Relaxed structures: Fm-3m GeTe(110) on P-4m2 InGaAs2(100) [zincblende (110)]

1 cell of GeTe(110) on 1 of InGaAs2(100), with [1-10] along [010]; the film is strained by −0.3% and −1.8% in the plane and +1.1% along its normal. The learned potential PET-MAD placed the film on the substrate, for up to three pairs of terminations. DFT then relaxed up to 6 Å on each side of the interface, with the rest of the substrate held and the rest of the film rigid, and the same atoms of each slab alone.

The interface (12 As, 6 Ga, 11 Ge, 6 In and 11 Te atoms), relaxed in r2SCAN+rVV10:
46
Lattice="4.1287 0 0 0 5.929 0 0 0 60.48" pbc="T T F"
As 2.058 4.101 7.049
In 4.123 5.509 7.687
Ga 2.066 2.978 9.249
As 0 1.605 9.295
As 2.065 4.307 11.364
In 0.001 5.923 11.387
As 0 1.602 13.437
Ga 2.064 2.965 13.437
In 0 0 15.501
As 2.064 4.327 15.501
As 0 1.602 17.565
Ga 2.064 2.965 17.565
In 0 0 19.63
As 2.064 4.327 19.63
As 0 1.602 21.694
Ga 2.064 2.965 21.694
In 0 0 23.758
As 2.064 4.327 23.758
Ga 2.053 2.945 25.79
As 4.118 1.583 25.854
As 2.056 4.366 27.802
In 4.12 0.022 27.974
Ga 1.999 2.896 29.734
As 4.078 1.528 30.114
Te 1.775 4.181 32.151
Ge 1.519 1.029 32.261
Ge 3.776 3.967 34.208
Te 3.802 1.154 34.298
Te 1.79 4.136 36.411
Ge 1.639 1.011 36.451
Te 3.833 1.173 38.521
Ge 3.833 4.138 38.521
Ge 1.769 1.173 40.646
Te 1.769 4.138 40.646
Te 3.833 1.173 42.772
Ge 3.833 4.138 42.772
Ge 1.769 1.173 44.897
Te 1.769 4.138 44.897
Te 3.833 1.173 47.023
Ge 3.833 4.138 47.023
Ge 1.77 1.36 48.993
Te 1.769 4.09 49.076
Te 3.835 1.103 51.295
Ge 3.838 4.197 51.535
Ge 1.774 1.332 53.154
Te 1.773 4.052 53.446

The strained slab of Fm-3m GeTe(110) alone (11 Ge and 11 Te atoms), relaxed in r2SCAN+rVV10:
22
Lattice="4.1287 0 0 0 5.929 0 0 0 34.56" pbc="T T F"
Te 1.753 4.018 6.624
Ge 1.753 1.324 6.887
Ge 3.818 4.163 8.536
Te 3.817 1.076 8.753
Te 1.751 4.058 10.938
Ge 1.751 1.336 11.056
Te 3.815 1.133 13.026
Ge 3.815 4.098 13.026
Ge 1.751 1.133 15.152
Te 1.751 4.098 15.152
Te 3.815 1.133 17.277
Ge 3.815 4.098 17.277
Ge 1.751 1.133 19.402
Te 1.751 4.098 19.402
Te 3.815 1.133 21.528
Ge 3.815 4.098 21.528
Ge 1.752 1.32 23.498
Te 1.75 4.05 23.581
Te 3.817 1.063 25.8
Ge 3.82 4.157 26.04
Ge 1.756 1.292 27.659
Te 1.755 4.012 27.952

The interface (12 As, 6 Ga, 11 Ge, 6 In and 11 Te atoms), relaxed in r2SCAN+rVV10:
46
Lattice="4.1287 0 0 0 5.929 0 0 0 60.48" pbc="T T F"
As 4.125 1.472 6.923
Ga 2.061 2.571 7.692
In 0.001 0.029 9.158
As 2.063 4.346 9.353
As 0.002 1.565 11.329
Ga 2.066 2.944 11.394
In 0 0 13.43
As 2.064 4.327 13.43
As 0 1.602 15.494
Ga 2.064 2.965 15.494
In 0 0 17.559
As 2.064 4.327 17.559
As 0 1.602 19.623
Ga 2.064 2.965 19.623
In 0 0 21.687
As 2.064 4.327 21.687
As 0 1.602 23.752
Ga 2.064 2.965 23.752
As 2.059 4.322 25.823
In 4.123 5.921 25.804
As 0 1.628 27.851
Ga 2.065 2.985 27.914
In 4.092 5.788 29.734
As 2.031 4.181 30.056
Ge 3.643 3.79 32.345
Te 3.814 1.056 32.364
Ge 1.707 0.838 34.373
Te 1.743 3.958 34.386
Te 3.834 1.01 36.567
Ge 3.72 3.806 36.588
Ge 1.755 1.011 38.655
Te 1.755 3.975 38.655
Te 3.82 1.011 40.781
Ge 3.82 3.975 40.781
Ge 1.755 1.011 42.906
Te 1.755 3.975 42.906
Te 3.82 1.011 45.031
Ge 3.82 3.975 45.031
Ge 1.755 1.011 47.157
Te 1.755 3.975 47.157
Ge 3.82 4.162 49.127
Te 3.819 0.963 49.21
Te 1.757 3.905 51.429
Ge 1.76 1.07 51.669
Ge 3.825 4.134 53.288
Te 3.824 0.926 53.581
